Relaxed point defects in Tb2ThNi2 (C2/m)

Each is one defect in a periodic cell, named by the atoms that it adds and removes. Nearby atoms may have rearranged, and its site needn't be the most stable one. Unless it was free, the lattice is the bulk crystal's, which may come from another functional.

One interstitial H atom (HNi8Tb8Th4), relaxed in r2SCAN with the lattice free:
21
Lattice="6.7097 -1.822 -0.1345 0.0064 7.3111 0.0061 4.0014 -5.4722 9.186" pbc="T T T"
Tb 4.933 1.835 -0.04
Tb 4.93 5.491 -0.043
Ni 6.784 0.009 1.192
Ni 6.785 3.661 1.193
Ni 2.647 1.837 2.049
Ni 2.65 5.489 2.038
Tb 4.498 0.009 2.969
Tb 4.524 3.67 2.979
Th 7.703 -1.821 3.227
Th 7.741 1.836 3.214
H 5.347 1.836 4.516
Th 2.983 -1.818 5.798
Th 2.952 1.836 5.817
Tb 6.189 -3.648 6.056
Tb 6.169 0.002 6.052
Ni 8.039 -5.475 6.976
Ni 8.043 -1.817 6.993
Ni 3.903 -3.648 7.834
Ni 3.908 0.012 7.838
Tb 5.753 -5.474 9.065
Tb 5.764 -1.819 9.074
